Relaxed structures: CdBr2 on HfSeS

In the stack, the two sheets are strained by up to about 3% to share a cell.

The stack (Br32Cd16Hf19S19Se19), relaxed in r2SCAN+rVV10:
105
Lattice="16.0087 0 0 8.0043 13.8639 0 0 0 23.5468" pbc="T T F"
Se 11.796 0.487 6.994
Se 5.476 1.215 6.992
Se 15.165 1.948 6.992
Se 8.848 2.673 6.993
Se 2.529 3.406 6.995
Se 12.22 4.135 6.992
Se 5.896 4.866 6.993
Se 15.59 5.593 6.993
Se 9.27 6.326 6.993
Se 18.96 7.056 6.994
Se 12.64 7.782 6.995
Se 6.32 8.514 6.992
Se 16.008 9.244 6.995
Se 9.691 9.971 6.994
Se 19.379 10.705 6.994
Se 13.06 11.431 6.993
Se 22.748 12.16 6.993
Se 16.428 12.891 6.994
Se 10.113 13.621 6.992
Hf 0 0.001 8.603
Hf 9.69 0.729 8.607
Hf 3.371 1.46 8.608
Hf 13.061 2.19 8.609
Hf 6.738 2.917 8.604
Hf 16.429 3.65 8.608
Hf 10.113 4.378 8.604
Hf 3.793 5.109 8.608
Hf 13.481 5.836 8.608
Hf 7.161 6.57 8.606
Hf 16.853 7.296 8.605
Hf 10.533 8.027 8.608
Hf 20.224 8.757 8.608
Hf 13.901 9.486 8.607
Hf 7.584 10.214 8.607
Hf 17.272 10.948 8.607
Hf 10.957 11.675 8.606
Hf 20.642 12.403 8.608
Hf 14.323 13.135 8.609
S 13.901 0.237 9.996
S 7.585 0.971 10
S 1.257 1.705 9.996
S 10.956 2.435 9.999
S 4.633 3.161 10.004
S 14.323 3.891 10.009
S 8.002 4.62 9.981
S 17.7 5.353 10.003
S 11.375 6.08 10.003
S 5.056 6.814 10.006
S 14.75 7.534 9.991
S 8.428 8.271 10.005
S 18.115 9.007 9.99
S 11.796 9.729 10.007
S 21.489 10.455 10.005
S 15.16 11.186 9.999
S 8.853 11.921 9.985
S 18.535 12.651 10.008
S 12.219 13.383 10.005
Br 2.32 1.321 13.405
Br 6.305 1.328 13.4
Br 10.311 1.318 13.402
Br 14.322 1.334 13.403
Br 4.311 4.795 13.396
Br 8.319 4.794 13.421
Br 12.318 4.787 13.395
Br 16.313 4.79 13.398
Br 18.322 8.247 13.413
Br 6.314 8.259 13.392
Br 10.317 8.256 13.394
Br 14.313 8.266 13.411
Br 8.305 11.721 13.417
Br 12.318 11.72 13.395
Br 16.326 11.727 13.401
Br 20.32 11.725 13.395
Cd 0.309 0.17 14.972
Cd 4.311 0.168 14.969
Cd 8.314 0.169 14.969
Cd 12.315 0.168 14.969
Cd 2.311 3.636 14.969
Cd 6.31 3.634 14.971
Cd 10.317 3.634 14.971
Cd 14.317 3.636 14.968
Cd 4.313 7.1 14.969
Cd 8.314 7.105 14.97
Cd 12.313 7.1 14.969
Cd 16.318 7.099 14.972
Cd 6.31 10.565 14.969
Cd 10.317 10.565 14.97
Cd 14.316 10.568 14.97
Cd 18.319 10.569 14.97
Br 4.311 2.482 16.539
Br 8.313 2.479 16.538
Br 12.315 2.48 16.537
Br 16.319 2.481 16.538
Br 6.311 5.947 16.537
Br 10.316 5.947 16.538
Br 14.316 5.947 16.537
Br 18.318 5.944 16.539
Br 8.314 9.411 16.538
Br 12.314 9.413 16.539
Br 16.318 9.413 16.538
Br 20.32 9.413 16.537
Br 10.315 12.878 16.538
Br 14.317 12.878 16.536
Br 18.32 12.878 16.54
Br 22.319 12.88 16.538
